Relaxed surfaces of Cr2Mg3F12 (P-421m)

Miller indices refer to the conventional cell with roughly a = 4.6 Å, c = 17.8 Å. A slab's termination, or an adsorbate's site, needn't be the most stable one. Unless it was free, the lattice is the bulk crystal's, which may come from another functional.

A (110) slab (12 Cr, 72 F and 18 Mg atoms), relaxed in HSE06+D4 with the first 68 atoms held:
102
Lattice="6.5794 0 0 0 17.8121 0 0 0 24.6418" pbc="T T F"
F 4.935 3.598 5.908
F 1.645 0.609 6.431
F 1.645 9.66 6.478
F 1.645 12.703 6.48
F 1.645 15.638 6.477
F 1.645 6.562 6.579
Mg 1.645 8.165 7.625
Mg 1.645 11.152 7.636
Cr 4.935 3.608 7.69
F 3.654 5.138 7.689
F 6.216 5.138 7.689
F 3.695 8.151 7.674
F 6.174 8.151 7.674
F 3.694 11.183 7.676
F 6.175 11.183 7.676
F 3.542 14.047 7.68
F 6.327 14.047 7.68
Cr 1.645 14.155 7.687
Cr 1.645 17.156 7.684
F 3.601 17.177 7.702
F 6.268 17.177 7.702
F 3.713 2.127 7.769
F 6.156 2.127 7.769
Mg 4.935 12.783 7.834
Cr 4.935 0.667 7.863
Mg 1.645 5.188 7.862
Mg 4.935 6.643 7.883
Mg 4.935 9.689 7.865
F 1.645 15.615 8.926
F 1.645 12.673 9.03
F 1.645 6.716 9.114
F 1.645 9.667 9.058
F 1.645 0.615 9.169
F 1.645 3.789 9.175
F 4.935 3.788 9.604
F 4.935 0.653 9.711
F 4.935 6.619 9.802
F 4.935 9.651 9.787
F 4.935 12.682 9.795
F 4.935 15.647 9.845
Cr 1.645 0.652 11.071
F 0.431 2.17 11.071
F 2.859 2.17 11.071
Cr 1.645 3.636 11.071
Mg 4.935 4.987 11.071
F 0.373 5.139 11.071
F 2.917 5.139 11.071
Mg 1.645 6.719 11.071
Mg 4.935 8.13 11.071
F 0.329 8.19 11.071
F 2.96 8.19 11.071
Mg 1.645 9.715 11.071
F 0.338 11.204 11.071
F 2.952 11.204 11.071
Mg 4.935 11.154 11.071
Mg 1.645 12.792 11.071
F 0.216 14.075 11.071
F 3.073 14.075 11.071
Cr 4.935 14.184 11.071
Cr 4.935 17.107 11.071
F 0.253 17.155 11.071
F 3.036 17.155 11.071
F 4.935 6.619 12.34
F 4.935 12.682 12.347
F 4.935 15.647 12.297
F 4.935 0.653 12.431
F 4.935 9.651 12.355
F 4.935 3.788 12.538
F 1.645 0.602 12.966
F 1.645 3.794 12.959
F 1.645 6.717 13.025
F 1.645 9.668 13.084
F 1.645 12.679 13.117
F 1.645 15.617 13.234
Cr 4.935 0.674 14.273
Mg 1.645 5.189 14.272
Mg 4.935 6.647 14.255
Mg 4.935 9.689 14.275
Mg 4.935 12.785 14.309
F 3.723 2.13 14.369
F 6.146 2.13 14.369
Cr 4.935 3.613 14.447
F 3.657 5.139 14.442
F 6.212 5.139 14.442
F 3.602 17.193 14.445
F 6.267 17.193 14.445
Mg 1.645 8.164 14.517
F 3.7 8.152 14.469
F 6.169 8.152 14.469
Mg 1.645 11.151 14.506
F 3.698 11.183 14.468
F 6.171 11.183 14.468
F 3.538 14.041 14.469
F 6.331 14.041 14.469
Cr 1.645 14.155 14.46
Cr 1.645 17.16 14.464
F 1.645 6.557 15.555
F 1.645 0.611 15.711
F 1.645 9.658 15.66
F 1.645 12.702 15.658
F 1.645 15.638 15.663
F 4.935 3.612 16.223

A (110) slab with CO added as an adsorbate (1 C, 12 Cr, 72 F, 18 Mg and 1 O atoms), relaxed in HSE06+D4 with the first 68 atoms held:
104
Lattice="6.5794 0 0 0 17.8121 0 0 0 24.6418" pbc="T T F"
F 4.935 3.598 5.908
F 1.645 0.609 6.431
F 1.645 9.66 6.478
F 1.645 12.703 6.48
F 1.645 15.638 6.477
F 1.645 6.562 6.579
Mg 1.645 8.165 7.625
Mg 1.645 11.152 7.636
Cr 4.935 3.608 7.69
F 3.654 5.138 7.689
F 6.216 5.138 7.689
F 3.695 8.151 7.674
F 6.174 8.151 7.674
F 3.694 11.183 7.676
F 6.175 11.183 7.676
F 3.542 14.047 7.68
F 6.327 14.047 7.68
Cr 1.645 14.155 7.687
Cr 1.645 17.156 7.684
F 3.601 17.177 7.702
F 6.268 17.177 7.702
F 3.713 2.127 7.769
F 6.156 2.127 7.769
Mg 4.935 12.783 7.834
Cr 4.935 0.667 7.863
Mg 1.645 5.188 7.862
Mg 4.935 6.643 7.883
Mg 4.935 9.689 7.865
F 1.645 15.615 8.926
F 1.645 12.673 9.03
F 1.645 6.716 9.114
F 1.645 9.667 9.058
F 1.645 0.615 9.169
F 1.645 3.789 9.175
F 4.935 3.788 9.604
F 4.935 0.653 9.711
F 4.935 6.619 9.802
F 4.935 9.651 9.787
F 4.935 12.682 9.795
F 4.935 15.647 9.845
Cr 1.645 0.652 11.071
F 0.431 2.17 11.071
F 2.859 2.17 11.071
Cr 1.645 3.636 11.071
Mg 4.935 4.987 11.071
F 0.373 5.139 11.071
F 2.917 5.139 11.071
Mg 1.645 6.719 11.071
Mg 4.935 8.13 11.071
F 0.329 8.19 11.071
F 2.96 8.19 11.071
Mg 1.645 9.715 11.071
F 0.338 11.204 11.071
F 2.952 11.204 11.071
Mg 4.935 11.154 11.071
Mg 1.645 12.792 11.071
F 0.216 14.075 11.071
F 3.073 14.075 11.071
Cr 4.935 14.184 11.071
Cr 4.935 17.107 11.071
F 0.253 17.155 11.071
F 3.036 17.155 11.071
F 4.935 6.619 12.34
F 4.935 12.682 12.347
F 4.935 15.647 12.297
F 4.935 0.653 12.431
F 4.935 9.651 12.355
F 4.935 3.788 12.538
F 1.642 0.6 12.967
F 1.643 3.797 12.961
F 1.643 6.715 13.029
F 1.644 9.662 13.087
F 1.642 12.669 13.121
F 1.638 15.596 13.227
Cr 4.929 0.663 14.328
F 3.708 2.139 14.316
F 6.152 2.137 14.327
Mg 1.642 5.185 14.27
Mg 4.933 6.636 14.253
Mg 4.933 9.682 14.273
Mg 4.932 12.777 14.303
Cr 4.931 3.592 14.429
Cr 1.643 17.146 14.44
F 3.586 17.161 14.394
F 6.279 17.168 14.41
F 3.656 5.128 14.459
F 6.207 5.127 14.464
F 3.698 8.144 14.472
F 6.168 8.143 14.472
Mg 1.643 8.158 14.517
Mg 1.643 11.143 14.507
F 3.697 11.174 14.47
F 6.169 11.174 14.471
F 3.536 14.03 14.478
F 6.329 14.029 14.484
Cr 1.642 14.143 14.461
F 1.643 6.551 15.559
F 1.655 0.573 15.73
F 1.643 9.65 15.664
F 1.645 12.692 15.665
F 1.645 15.63 15.659
F 4.924 3.518 16.221
C 4.91 0.727 16.474
O 4.899 0.689 17.585
